Relaxed surfaces of MnV2O5 (Cmcm)

Miller indices refer to the conventional cell with roughly a = 3.7 Å, b = 10.3 Å, c = 11.1 Å. A slab's termination, or an adsorbate's site, needn't be the most stable one. Unless it was free, the lattice is the bulk crystal's, which may come from another functional.

A (011) slab (8 Mn, 40 O and 16 V atoms, net moment 2 μB), relaxed in r2SCAN+U with the first 32 atoms held:
64
Lattice="7.3171 0 0 3.5383 15.2162 0 0 0 23.3489" pbc="T T F"
V 1.795 7.005 8.896
V 5.454 7.005 8.896
O 3.574 14.21 8.986
O 7.232 14.21 8.986
O 3.627 3.411 9.115
O 7.285 3.411 9.115
O 3.623 6.387 9.219
O 7.282 6.387 9.219
Mn 3.686 1.35 9.308
Mn 7.345 1.35 9.308
V 5.402 13.94 9.629
V 9.06 13.94 9.629
O 5.459 10.372 9.82
O 9.118 10.372 9.82
O 1.859 0.651 10.071
O 5.517 0.651 10.071
O 1.8 7.61 10.778
O 5.458 7.61 10.778
O 5.396 13.105 11.029
O 9.055 13.105 11.029
V 5.454 9.537 11.219
V 9.112 9.537 11.219
Mn 3.631 6.911 11.54
Mn 7.289 6.911 11.54
O 3.694 1.874 11.629
O 7.352 1.874 11.629
O 3.69 4.85 11.734
O 7.349 4.85 11.734
O 3.623 9.268 11.862
O 7.282 9.268 11.862
V 1.864 1.256 11.953
V 5.522 1.256 11.953
O 7.246 13.781 6.041
O 3.571 13.561 6.093
O 7.242 11.049 7.225
O 3.584 11.052 7.232
V 7.234 12.956 7.394
V 3.573 12.814 7.478
O 1.893 5.343 7.819
O 5.406 5.337 7.762
Mn 5.469 10.387 7.764
Mn 9.018 10.374 7.762
O 5.435 8.297 7.909
O 9.127 8.295 7.902
V 7.325 4.786 8.126
O 5.357 12.793 8.078
O 9.107 12.792 8.081
V 3.693 4.808 8.241
V 7.286 3.454 12.609
V 3.652 3.474 12.721
O 5.499 10.687 12.767
O 9.065 10.688 12.768
O 5.401 15.183 12.948
O 9.065 15.182 12.942
O 1.767 2.917 13.032
O 5.568 2.922 13.083
Mn 5.385 13.103 13.087
Mn 9.155 13.098 13.084
V 7.28 10.668 13.371
V 3.624 10.523 13.452
O 3.614 12.43 13.623
O 7.27 12.428 13.62
O 3.616 9.704 14.808
O 7.281 9.92 14.756

A (011) slab with H added as an adsorbate (1 H, 8 Mn, 40 O and 16 V atoms, net moment 1 μB), relaxed in r2SCAN+U with the first 16 atoms held:
65
Lattice="7.3171 0 0 3.5383 15.2162 0 0 0 23.3489" pbc="T T F"
O 7.246 13.781 6.041
O 3.571 13.561 6.093
O 7.242 11.049 7.225
O 3.584 11.052 7.232
V 7.234 12.956 7.394
V 3.573 12.814 7.478
O 1.893 5.343 7.819
O 5.406 5.337 7.762
Mn 5.469 10.387 7.764
Mn 9.018 10.374 7.762
O 5.435 8.297 7.909
O 9.127 8.295 7.902
V 7.325 4.786 8.126
O 5.357 12.793 8.078
O 9.107 12.792 8.081
V 3.693 4.808 8.241
O 7.291 3.123 8.515
O 3.591 3.303 8.922
V 1.801 6.993 8.878
V 5.442 6.999 8.88
O 3.574 14.348 8.905
O 7.245 14.375 8.919
O 7.275 6.427 9.229
Mn 7.342 1.377 9.399
O 3.625 6.323 9.352
Mn 3.69 1.37 9.538
V 5.412 14.038 9.564
V 9.066 14.02 9.581
O 5.389 10.327 9.834
O 9.126 10.332 9.897
O 1.848 0.738 10.157
O 5.527 0.719 10.178
O 1.806 7.59 10.766
O 5.443 7.581 10.753
O 5.43 13.203 10.952
O 9.051 13.172 10.967
V 5.421 9.513 11.24
V 9.111 9.505 11.299
Mn 7.283 6.965 11.403
O 7.343 2.03 11.591
Mn 3.624 6.956 11.56
O 3.708 1.934 11.745
O 7.252 9.18 11.931
O 3.624 9.159 11.967
V 1.854 1.34 12.05
V 5.534 1.316 12.059
O 7.393 5.084 12.107
O 3.688 5.259 12.538
V 7.278 3.548 12.723
O 5.476 10.768 12.681
V 3.656 3.589 12.89
O 9.072 10.612 12.883
O 1.812 0.018 12.999
Mn 5.414 13.119 13.013
Mn 9.114 13.092 13.032
O 9.104 15.213 13.006
O 1.767 2.985 13.105
O 5.587 2.988 13.182
V 7.22 10.577 13.4
V 3.664 10.578 13.465
O 7.271 12.408 13.509
O 3.606 12.467 13.533
O 6.891 9.797 14.924
O 3.93 9.895 14.89
H 5.97 9.81 15.253

A (011) slab with H added as an adsorbate (1 H, 8 Mn, 40 O and 16 V atoms, net moment 3 μB), relaxed in r2SCAN+U with the first 16 atoms held:
65
Lattice="7.3171 0 0 3.5383 15.2162 0 0 0 23.3489" pbc="T T F"
O 7.246 13.781 6.041
O 3.571 13.561 6.093
O 7.242 11.049 7.225
O 3.584 11.052 7.232
V 7.234 12.956 7.394
V 3.573 12.814 7.478
O 1.893 5.343 7.819
O 5.406 5.337 7.762
Mn 5.469 10.387 7.764
Mn 9.018 10.374 7.762
O 5.435 8.297 7.909
O 9.127 8.295 7.902
V 7.325 4.786 8.126
O 5.357 12.793 8.078
O 9.107 12.792 8.081
V 3.693 4.808 8.241
O 7.291 3.123 8.517
O 3.59 3.302 8.921
V 1.8 6.993 8.877
V 5.441 6.998 8.879
O 3.575 14.348 8.905
O 7.245 14.373 8.921
O 7.274 6.427 9.228
Mn 7.343 1.377 9.399
O 3.624 6.322 9.352
Mn 3.691 1.37 9.538
V 5.412 14.037 9.564
V 9.068 14.019 9.582
O 5.378 10.324 9.831
O 9.126 10.334 9.901
O 1.849 0.737 10.159
O 5.527 0.719 10.179
O 1.803 7.589 10.765
O 5.441 7.577 10.752
O 5.43 13.2 10.952
O 9.056 13.17 10.967
V 5.414 9.509 11.236
V 9.108 9.503 11.3
Mn 7.281 6.961 11.401
O 7.344 2.03 11.593
Mn 3.621 6.957 11.563
O 3.708 1.934 11.745
O 7.248 9.181 11.924
O 3.618 9.156 11.97
V 1.855 1.341 12.05
V 5.535 1.315 12.06
O 7.393 5.078 12.099
O 3.689 5.259 12.54
V 7.279 3.547 12.725
O 5.457 10.76 12.676
V 3.657 3.589 12.892
O 9.072 10.601 12.893
O 1.813 0.019 13.001
Mn 5.406 13.126 13.011
Mn 9.105 13.088 13.033
O 9.105 15.212 13.006
O 1.767 2.985 13.108
O 5.586 2.986 13.184
V 7.209 10.577 13.391
V 3.664 10.583 13.471
O 7.26 12.407 13.494
O 3.599 12.467 13.539
O 6.852 9.773 14.897
O 3.953 9.889 14.889
H 5.914 9.768 15.183

A (011) slab with H added as an adsorbate (1 H, 8 Mn, 40 O and 16 V atoms, net moment 3 μB), relaxed in r2SCAN+U with the first 16 atoms held:
65
Lattice="7.3171 0 0 3.5383 15.2162 0 0 0 23.3489" pbc="T T F"
O 7.246 13.781 6.041
O 3.571 13.561 6.093
O 7.242 11.049 7.225
O 3.584 11.052 7.232
V 7.234 12.956 7.394
V 3.573 12.814 7.478
O 1.893 5.343 7.819
O 5.406 5.337 7.762
Mn 5.469 10.387 7.764
Mn 9.018 10.374 7.762
O 5.435 8.297 7.909
O 9.127 8.295 7.902
V 7.325 4.786 8.126
O 5.357 12.793 8.078
O 9.107 12.792 8.081
V 3.693 4.808 8.241
O 7.296 3.121 8.506
O 3.588 3.305 8.927
V 1.798 6.99 8.872
V 5.443 7.002 8.885
O 3.581 14.354 8.897
O 7.239 14.369 8.927
O 7.27 6.428 9.23
Mn 7.35 1.378 9.392
O 3.628 6.322 9.351
Mn 3.683 1.371 9.545
V 5.408 14.026 9.575
V 9.071 14.033 9.568
O 9.096 10.326 9.83
O 5.435 10.333 9.907
O 1.847 0.727 10.168
O 5.528 0.732 10.168
O 1.81 7.574 10.752
O 5.437 7.589 10.767
O 5.406 13.181 10.962
O 9.081 13.191 10.954
V 9.094 9.507 11.233
V 5.442 9.501 11.307
Mn 7.288 6.976 11.42
Mn 3.615 6.941 11.543
O 7.347 2.043 11.582
O 3.704 1.922 11.757
O 7.284 9.157 11.942
O 3.59 9.176 11.952
V 1.847 1.336 12.058
V 5.543 1.321 12.053
O 7.396 5.079 12.094
O 3.686 5.252 12.535
V 7.286 3.552 12.724
O 9.119 10.761 12.677
V 3.658 3.582 12.894
O 5.414 10.584 12.906
O 1.779 0.014 13.005
O 5.606 0 12.997
Mn 5.45 13.116 13.03
Mn 9.084 13.101 13.008
O 1.767 2.98 13.118
O 5.588 2.985 13.179
V 3.552 10.572 13.41
V 7.316 10.588 13.455
O 3.62 12.4 13.502
O 7.257 12.474 13.527
O 3.17 9.784 14.917
O 7.623 9.888 14.868
H 9.54 9.769 15.178

A (011) slab with H added as an adsorbate (1 H, 8 Mn, 40 O and 16 V atoms, net moment 1 μB), relaxed in r2SCAN+U with the first 16 atoms held:
65
Lattice="7.3171 0 0 3.5383 15.2162 0 0 0 23.3489" pbc="T T F"
O 7.246 13.781 6.041
O 3.571 13.561 6.093
O 7.242 11.049 7.225
O 3.584 11.052 7.232
V 7.234 12.956 7.394
V 3.573 12.814 7.478
O 1.893 5.343 7.819
O 5.406 5.337 7.762
Mn 5.469 10.387 7.764
Mn 9.018 10.374 7.762
O 5.435 8.297 7.909
O 9.127 8.295 7.902
V 7.325 4.786 8.126
O 5.357 12.793 8.078
O 9.107 12.792 8.081
V 3.693 4.808 8.241
O 7.293 3.12 8.505
O 3.589 3.303 8.929
V 1.8 6.993 8.879
V 5.445 7.002 8.886
O 3.577 14.364 8.881
O 7.24 14.353 8.943
O 7.273 6.426 9.229
Mn 7.347 1.386 9.397
O 3.627 6.322 9.351
Mn 3.687 1.378 9.557
V 5.396 14.033 9.563
V 9.079 14.029 9.567
O 5.399 10.33 9.864
O 9.139 10.326 9.862
O 1.847 0.726 10.164
O 5.529 0.721 10.174
O 1.807 7.587 10.758
O 5.445 7.591 10.756
O 5.337 13.188 10.951
O 9.135 13.181 10.954
V 5.427 9.527 11.278
V 9.111 9.523 11.276
Mn 7.286 6.985 11.419
O 7.346 2.032 11.586
Mn 3.623 6.942 11.554
O 3.706 1.892 11.768
O 7.27 9.186 11.921
O 3.613 9.111 11.979
V 1.843 1.32 12.059
V 5.548 1.3 12.062
O 7.389 5.069 12.081
O 3.694 5.227 12.509
V 7.287 3.549 12.725
O 9.16 10.775 12.749
O 5.407 10.778 12.752
V 3.661 3.566 12.891
Mn 5.503 13.084 12.979
Mn 9.034 13.058 12.983
O 5.302 15.201 12.994
O 9.159 15.184 12.993
O 1.766 2.963 13.117
O 5.59 2.964 13.181
V 7.282 10.576 13.442
V 3.624 10.447 13.486
O 7.265 12.499 13.59
O 3.613 12.511 13.875
O 7.278 9.848 14.845
H 3.616 12.652 14.829
O 3.62 9.707 14.876

A (011) slab with H added as an adsorbate (1 H, 8 Mn, 40 O and 16 V atoms, net moment 1 μB), relaxed in r2SCAN+U with the first 16 atoms held:
65
Lattice="7.3171 0 0 3.5383 15.2162 0 0 0 23.3489" pbc="T T F"
O 7.246 13.781 6.041
O 3.571 13.561 6.093
O 7.242 11.049 7.225
O 3.584 11.052 7.232
V 7.234 12.956 7.394
V 3.573 12.814 7.478
O 1.893 5.343 7.819
O 5.406 5.337 7.762
Mn 5.469 10.387 7.764
Mn 9.018 10.374 7.762
O 5.435 8.297 7.909
O 9.127 8.295 7.902
V 7.325 4.786 8.126
O 5.357 12.793 8.078
O 9.107 12.792 8.081
V 3.693 4.808 8.241
O 7.293 3.122 8.523
O 3.585 3.301 8.921
V 1.802 6.993 8.879
V 5.442 7.002 8.886
O 3.577 14.332 8.923
O 7.241 14.385 8.905
O 7.273 6.426 9.229
O 3.627 6.321 9.35
Mn 7.348 1.384 9.412
Mn 3.688 1.379 9.541
V 5.42 14.032 9.564
V 9.055 14.027 9.569
O 5.437 10.33 9.863
O 9.101 10.328 9.864
O 1.85 0.724 10.165
O 5.527 0.718 10.175
O 1.812 7.587 10.757
O 5.439 7.588 10.755
O 5.483 13.188 10.953
O 8.982 13.178 10.957
V 5.438 9.524 11.276
V 9.101 9.522 11.277
Mn 7.287 6.961 11.413
O 7.348 2.009 11.604
Mn 3.622 6.966 11.562
O 3.707 1.918 11.747
O 3.613 9.179 11.947
O 7.27 9.11 11.952
V 1.86 1.319 12.06
V 5.534 1.302 12.062
O 7.394 5.051 12.072
O 3.689 5.247 12.516
V 7.289 3.536 12.728
O 5.498 10.771 12.749
O 9.069 10.771 12.754
V 3.661 3.583 12.886
Mn 5.362 13.075 12.986
Mn 9.172 13.058 12.977
O 5.37 15.2 12.998
O 9.099 15.185 12.995
O 1.773 2.962 13.118
O 5.585 2.967 13.18
V 7.281 10.443 13.471
V 3.626 10.565 13.46
O 3.61 12.485 13.609
O 7.268 12.512 13.863
H 7.272 12.641 14.818
O 7.276 9.697 14.858
O 3.624 9.839 14.864

A (011) slab (8 Mn, 40 O and 16 V atoms, net moment 2 μB), relaxed in r2SCAN+U with the first 16 atoms held:
64
Lattice="7.3171 0 0 3.5383 15.2162 0 0 0 23.3489" pbc="T T F"
O 7.246 13.781 6.041
O 3.571 13.561 6.093
O 7.242 11.049 7.225
O 3.584 11.052 7.232
V 7.234 12.956 7.394
V 3.573 12.814 7.478
O 1.893 5.343 7.819
O 5.406 5.337 7.762
Mn 5.469 10.387 7.764
Mn 9.018 10.374 7.762
O 5.435 8.297 7.909
O 9.127 8.295 7.902
V 7.325 4.786 8.126
O 5.357 12.793 8.078
O 9.107 12.792 8.081
V 3.693 4.808 8.241
O 7.293 3.121 8.51
O 3.587 3.302 8.921
V 1.8 6.991 8.874
V 5.442 6.999 8.881
O 3.577 14.34 8.913
O 7.242 14.373 8.922
O 7.272 6.427 9.227
Mn 7.347 1.378 9.396
O 3.626 6.323 9.351
Mn 3.687 1.372 9.538
V 5.413 14.029 9.574
V 9.065 14.023 9.579
O 5.412 10.33 9.859
O 9.115 10.331 9.855
O 1.848 0.73 10.162
O 5.528 0.724 10.173
O 1.803 7.583 10.755
O 5.444 7.585 10.755
O 5.439 13.196 10.967
O 9.042 13.186 10.971
V 5.432 9.506 11.26
V 9.1 9.505 11.255
Mn 7.284 6.974 11.413
O 7.346 2.045 11.585
Mn 3.62 6.964 11.563
O 3.706 1.935 11.744
O 3.607 9.16 11.938
O 7.267 9.175 11.932
V 1.853 1.35 12.05
V 5.538 1.33 12.053
O 7.396 5.08 12.085
O 3.691 5.262 12.531
V 7.286 3.558 12.726
O 5.486 10.686 12.771
O 9.052 10.69 12.768
V 3.661 3.594 12.891
O 1.8 0.031 13.006
O 5.582 0.013 13.004
Mn 9.144 13.127 13.031
Mn 5.376 13.152 13.031
O 1.769 2.988 13.109
O 5.587 2.992 13.175
V 7.267 10.685 13.371
V 3.611 10.542 13.461
O 3.608 12.457 13.537
O 7.256 12.46 13.541
O 7.27 10.022 14.795
O 3.601 9.831 14.871
